Relaxed structures: Fm-3m Ni(111) on C2/m In2Si2O7(010)

6 cells of Ni(111) on 1 of In2Si2O7(010), with [01-1] along [001]; the film is strained by +2.5% and −4.9% in the plane and +1.3% along its normal. The learned potential PET-MAD placed the film on the substrate, for up to three pairs of terminations. DFT then relaxed up to 6 Å on each side of the interface, with the rest of the substrate held and the rest of the film rigid, and the same atoms of each slab alone.

The interface (10 In, 36 Ni, 35 O and 10 Si atoms), relaxed in r2SCAN+rVV10:
91
Lattice="4.7041 0 0 -1.4686 6.4791 0 0 0 46.08" pbc="T T F"
O 0.711 1.803 6.849
O 2.521 4.679 6.846
In 3.967 3.241 6.958
O 2.352 0.001 7.951
Si 1.556 1.402 8.198
Si 1.678 5.078 8.198
O 2.788 2.439 8.473
O 0.444 4.042 8.473
O 0.632 1.422 9.552
O 2.6 5.057 9.553
In 3.968 3.241 10.049
In 4.703 0.001 10.964
O 3.3 1.713 11.318
O -0.067 4.766 11.319
O 1.169 0.712 12.647
Si 2.363 1.811 12.647
O 1.618 3.24 12.647
Si 0.873 4.668 12.647
O 2.067 5.768 12.647
O 3.285 1.716 13.993
O -0.05 4.764 13.993
In 0 0 14.307
In -0.734 3.24 15.297
O 0.685 1.524 15.611
O 2.551 4.955 15.611
O 2.352 0 16.957
Si 1.607 1.428 16.957
O 2.801 2.528 16.957
O 0.434 3.951 16.957
Si 1.629 5.051 16.957
O 0.685 1.524 18.303
O 2.551 4.955 18.303
In -0.734 3.24 18.617
In 0 0 19.607
O 3.285 1.716 19.922
O -0.05 4.764 19.922
O 1.169 0.712 21.268
Si 2.363 1.811 21.268
O 1.618 3.24 21.268
Si 0.873 4.668 21.268
O 2.067 5.768 21.268
O 3.288 1.706 22.604
O -0.052 4.774 22.604
In 3.234 6.477 22.946
In -0.731 3.239 23.87
O 0.649 1.498 24.284
O 2.597 4.978 24.299
O 2.817 2.503 25.493
O 0.42 3.973 25.499
Si 1.615 1.414 25.602
Si 1.627 5.056 25.616
O 0.891 6.477 25.594
O 0.797 1.591 26.994
O 2.426 4.876 27.024
In 3.971 3.224 27.085
Ni 1.1 2.025 28.912
Ni 2.131 4.286 28.932
Ni 3.234 6.388 29.09
Ni 0.881 6.381 29.176
Ni 3.425 2.046 29.279
Ni -0.193 4.216 29.31
Ni 1.166 0.707 31.096
Ni 2.218 2.884 31.082
Ni 3.307 5.021 31.146
Ni 3.52 0.665 31.168
Ni -0.104 2.817 31.19
Ni 0.976 4.989 31.163
Ni 2.343 1.465 33.144
Ni -0.005 1.438 33.157
Ni 1.069 3.614 33.155
Ni 3.417 3.621 33.152
Ni -0.205 5.783 33.151
Ni 2.145 5.772 33.173
Ni 0.096 0.075 35.17
Ni 2.448 0.075 35.17
Ni 1.175 2.234 35.17
Ni 3.527 2.234 35.17
Ni -0.099 4.394 35.17
Ni 2.253 4.394 35.17
Ni 1.24 0.795 37.199
Ni 3.592 0.795 37.199
Ni -0.034 2.954 37.199
Ni 2.318 2.954 37.199
Ni 1.045 5.114 37.199
Ni 3.397 5.114 37.199
Ni 0.031 1.514 39.228
Ni 2.383 1.514 39.228
Ni 1.11 3.674 39.228
Ni 3.462 3.674 39.228
Ni -0.164 5.834 39.228
Ni 2.188 5.834 39.228

The slab of C2/m In2Si2O7(010) alone (10 In, 35 O and 10 Si atoms), relaxed in r2SCAN+rVV10:
55
Lattice="4.7041 0 0 -1.4686 6.4791 0 0 0 33.6" pbc="T T F"
O 0.711 1.803 6.691
O 2.521 4.679 6.689
In 3.967 3.241 6.8
O 2.352 0.001 7.793
Si 1.556 1.402 8.04
Si 1.678 5.078 8.04
O 2.788 2.439 8.315
O 0.444 4.042 8.316
O 0.632 1.422 9.395
O 2.6 5.057 9.396
In 3.968 3.241 9.891
In 4.703 0.001 10.806
O 3.3 1.713 11.16
O -0.067 4.766 11.162
O 1.169 0.712 12.489
Si 2.363 1.811 12.489
O 1.618 3.24 12.489
Si 0.873 4.668 12.489
O 2.067 5.768 12.489
O 3.285 1.716 13.835
O -0.05 4.764 13.835
In 0 0 14.149
In -0.734 3.24 15.139
O 0.685 1.524 15.453
O 2.551 4.955 15.453
O 2.352 0 16.799
Si 1.607 1.428 16.799
O 2.801 2.528 16.799
O 0.434 3.951 16.799
Si 1.629 5.051 16.799
O 0.685 1.524 18.146
O 2.551 4.955 18.146
In -0.734 3.24 18.46
In 0 0 19.45
O 3.285 1.716 19.764
O -0.05 4.764 19.764
O 1.169 0.712 21.11
Si 2.363 1.811 21.11
O 1.618 3.24 21.11
Si 0.873 4.668 21.11
O 2.067 5.768 21.11
O 3.3 1.712 22.439
O -0.065 4.766 22.439
In 0 0 22.794
In -0.734 3.239 23.709
O 0.643 1.424 24.197
O 2.593 5.053 24.197
O 2.798 2.437 25.286
O 0.438 4.041 25.286
Si 1.559 1.401 25.559
Si 1.676 5.076 25.559
O 0.883 6.478 25.802
In -0.734 3.239 26.804
O 0.717 1.797 26.91
O 2.52 4.681 26.91

The strained slab of Fm-3m Ni(111) alone (36 Ni atoms), relaxed in r2SCAN+rVV10:
36
Lattice="4.7041 0 0 -1.4686 6.4791 0 0 0 24" pbc="T T F"
Ni 1.069 2.072 6.979
Ni 3.421 2.072 6.979
Ni -0.205 4.232 6.979
Ni 2.147 4.232 6.979
Ni 0.874 6.391 6.979
Ni 3.226 6.391 6.979
Ni 1.148 0.65 8.978
Ni 3.501 0.65 8.978
Ni -0.125 2.81 8.978
Ni 2.227 2.81 8.978
Ni 0.953 4.97 8.978
Ni 3.305 4.97 8.978
Ni -0.046 1.393 10.99
Ni 2.306 1.393 10.99
Ni 1.033 3.553 10.99
Ni 3.385 3.553 10.99
Ni -0.241 5.713 10.99
Ni 2.111 5.713 10.99
Ni 1.106 2.126 13.015
Ni 3.458 2.126 13.015
Ni -0.167 4.286 13.015
Ni 2.185 4.286 13.015
Ni -1.441 6.446 13.015
Ni 0.911 6.446 13.015
Ni 1.171 0.687 15.044
Ni 3.523 0.687 15.044
Ni -0.102 2.846 15.044
Ni 2.25 2.846 15.044
Ni 0.976 5.006 15.044
Ni 3.328 5.006 15.044
Ni -0.037 1.407 17.073
Ni 2.315 1.407 17.073
Ni 1.041 3.566 17.073
Ni 3.393 3.566 17.073
Ni -0.232 5.726 17.073
Ni 2.12 5.726 17.073
